Relaxed surfaces of Ti2InN (P63/mmc)

Miller indices refer to the conventional cell with roughly a = 3.1 Å, c = 14.0 Å. A slab's termination, or an adsorbate's site, needn't be the most stable one. Unless it was free, the lattice is the bulk crystal's, which may come from another functional.

A (10-10) slab (6 In, 6 N and 12 Ti atoms), relaxed in r2SCAN with the first 8 atoms held:
24
Lattice="3.0676 0 0 0 14.0357 0 0 0 23.5553" pbc="T T F"
Ti 1.534 1.119 10.892
Ti 1.534 5.899 10.892
In 1.534 10.527 10.892
N 0 0 11.778
N 0 7.018 11.778
In 1.534 3.509 12.663
Ti 1.534 8.137 12.663
Ti 1.534 12.917 12.663
In 1.534 3.509 7.267
Ti 0 1.142 8.426
Ti 0 5.876 8.426
N 1.534 7.057 9.061
N 1.534 13.997 9.061
In 0 3.509 10.034
Ti 0 8.067 10.021
Ti 0 12.987 10.021
Ti 0 1.049 13.534
Ti 0 5.969 13.534
In 0 10.527 13.522
N 1.534 0.039 14.494
N 1.534 6.979 14.494
Ti 0 8.16 15.13
Ti 0 12.894 15.13
In 1.534 10.527 16.288

A (10-10) slab with Cl added as an adsorbate (1 Cl, 12 In, 12 N and 24 Ti atoms), relaxed in r2SCAN with the first 32 atoms held:
49
Lattice="6.1351 0 0 0 14.0357 0 0 0 23.5553" pbc="T T F"
In 1.534 3.509 6.017
In 4.601 3.509 6.017
Ti 0 1.142 7.176
Ti 3.068 1.142 7.176
Ti 0 5.876 7.176
Ti 3.068 5.876 7.176
N 1.534 7.057 7.811
N 4.601 7.057 7.811
N 1.534 13.997 7.811
N 4.601 13.997 7.811
In 0 3.509 8.784
In 3.068 3.509 8.784
Ti 0 8.067 8.771
Ti 3.068 8.067 8.771
Ti 0 12.987 8.771
Ti 3.068 12.987 8.771
Ti 1.534 1.119 9.642
Ti 4.601 1.119 9.642
Ti 1.534 5.899 9.642
Ti 4.601 5.899 9.642
In 1.534 10.527 9.642
In 4.601 10.527 9.642
N 0 0 10.528
N 3.068 0 10.528
N 0 7.018 10.528
N 3.068 7.018 10.528
In 1.534 3.509 11.413
In 4.601 3.509 11.413
Ti 1.534 8.137 11.413
Ti 4.601 8.137 11.413
Ti 1.534 12.917 11.413
Ti 4.601 12.917 11.413
Ti 3.069 1.081 12.263
Ti 6.133 1.081 12.263
Ti 0.008 5.953 12.261
Ti 3.06 5.953 12.261
In 0.004 10.497 12.292
In 3.064 10.497 12.292
N 4.601 6.931 13.127
N 1.534 0.09 13.221
N 4.601 0.076 13.224
N 1.534 6.991 13.236
Ti 0.023 12.949 13.86
Ti 3.044 12.949 13.86
Ti 3.106 8.075 13.99
Ti 6.097 8.075 13.99
In 1.534 10.53 15.043
In 4.601 10.759 14.975
Cl 4.601 7.631 15.94

A (10-10) slab with Cl added as an adsorbate (1 Cl, 12 In, 12 N and 24 Ti atoms), relaxed in r2SCAN with the first 32 atoms held:
49
Lattice="6.1351 0 0 0 14.0357 0 0 0 23.5553" pbc="T T F"
In 1.534 3.509 6.017
In 4.601 3.509 6.017
Ti 0 1.142 7.176
Ti 3.068 1.142 7.176
Ti 0 5.876 7.176
Ti 3.068 5.876 7.176
N 1.534 7.057 7.811
N 4.601 7.057 7.811
N 1.534 13.997 7.811
N 4.601 13.997 7.811
In 0 3.509 8.784
In 3.068 3.509 8.784
Ti 0 8.067 8.771
Ti 3.068 8.067 8.771
Ti 0 12.987 8.771
Ti 3.068 12.987 8.771
Ti 1.534 1.119 9.642
Ti 4.601 1.119 9.642
Ti 1.534 5.899 9.642
Ti 4.601 5.899 9.642
In 1.534 10.527 9.642
In 4.601 10.527 9.642
N 0 0 10.528
N 3.068 0 10.528
N 0 7.018 10.528
N 3.068 7.018 10.528
In 1.534 3.509 11.413
In 4.601 3.509 11.413
Ti 1.534 8.137 11.413
Ti 4.601 8.137 11.413
Ti 1.534 12.917 11.413
Ti 4.601 12.917 11.413
Ti 0 1.069 12.273
Ti 3.068 1.067 12.273
Ti 0 5.961 12.275
Ti 3.067 5.979 12.276
In 0 10.528 12.26
In 3.067 10.469 12.317
N 1.535 0.061 13.229
N 4.601 0.061 13.229
N 1.531 7.001 13.208
N 4.604 6.999 13.207
Ti -0.001 8.166 13.876
Ti 0.001 12.917 13.861
Ti 3.068 12.922 13.865
Ti 3.068 7.99 14.166
In 1.519 10.569 15.006
In 4.616 10.57 15.006
Cl 3.077 6.995 16.191

A (10-10) slab (12 In, 12 N and 24 Ti atoms), relaxed in HSE06+D4 with the first 32 atoms held:
48
Lattice="6.1351 0 0 0 14.0357 0 0 0 23.5553" pbc="T T F"
In 1.534 3.509 6.017
In 4.601 3.509 6.017
Ti 0 1.142 7.176
Ti 3.068 1.142 7.176
Ti 0 5.876 7.176
Ti 3.068 5.876 7.176
N 1.534 7.057 7.811
N 4.601 7.057 7.811
N 1.534 13.997 7.811
N 4.601 13.997 7.811
In 0 3.509 8.784
In 3.068 3.509 8.784
Ti 0 8.067 8.771
Ti 3.068 8.067 8.771
Ti 0 12.987 8.771
Ti 3.068 12.987 8.771
Ti 1.534 1.119 9.642
Ti 4.601 1.119 9.642
Ti 1.534 5.899 9.642
Ti 4.601 5.899 9.642
In 1.534 10.527 9.642
In 4.601 10.527 9.642
N 0 0 10.528
N 3.068 0 10.528
N 0 7.018 10.528
N 3.068 7.018 10.528
In 1.534 3.509 11.413
In 4.601 3.509 11.413
Ti 1.534 8.137 11.413
Ti 4.601 8.137 11.413
Ti 1.534 12.917 11.413
Ti 4.601 12.917 11.413
In 0 10.527 12.228
In 3.068 10.527 12.228
Ti 0 1.03 12.274
Ti 3.068 1.03 12.274
Ti 0 5.988 12.274
Ti 3.068 5.988 12.274
N 1.534 0.038 13.217
N 4.601 0.038 13.217
N 1.534 6.98 13.217
N 4.601 6.98 13.217
Ti 0 8.159 13.831
Ti 3.068 8.159 13.831
Ti 0 12.895 13.831
Ti 3.068 12.895 13.831
In 1.534 10.527 14.972
In 4.601 10.527 14.972

A (10-10) slab with Cl added as an adsorbate (1 Cl, 12 In, 12 N and 24 Ti atoms), relaxed in HSE06+D4 with the first 32 atoms held:
49
Lattice="6.1351 0 0 0 14.0357 0 0 0 23.5553" pbc="T T F"
In 1.534 3.509 6.017
In 4.601 3.509 6.017
Ti 0 1.142 7.176
Ti 3.068 1.142 7.176
Ti 0 5.876 7.176
Ti 3.068 5.876 7.176
N 1.534 7.057 7.811
N 4.601 7.057 7.811
N 1.534 13.997 7.811
N 4.601 13.997 7.811
In 0 3.509 8.784
In 3.068 3.509 8.784
Ti 0 8.067 8.771
Ti 3.068 8.067 8.771
Ti 0 12.987 8.771
Ti 3.068 12.987 8.771
Ti 1.534 1.119 9.642
Ti 4.601 1.119 9.642
Ti 1.534 5.899 9.642
Ti 4.601 5.899 9.642
In 1.534 10.527 9.642
In 4.601 10.527 9.642
N 0 0 10.528
N 3.068 0 10.528
N 0 7.018 10.528
N 3.068 7.018 10.528
In 1.534 3.509 11.413
In 4.601 3.509 11.413
Ti 1.534 8.137 11.413
Ti 4.601 8.137 11.413
Ti 1.534 12.917 11.413
Ti 4.601 12.917 11.413
Ti 3.069 1.068 12.249
Ti 6.133 1.068 12.249
Ti 0.007 5.963 12.24
Ti 3.061 5.963 12.24
In 0.002 10.498 12.249
In 3.065 10.498 12.249
N 4.601 6.907 13.103
N 1.534 0.094 13.188
N 4.601 0.082 13.192
N 1.534 6.984 13.195
Ti 0.027 12.957 13.812
Ti 3.041 12.957 13.812
Ti 3.104 8.073 13.922
Ti 6.098 8.073 13.922
In 4.601 10.766 14.905
In 1.534 10.522 14.982
Cl 4.601 7.686 15.865
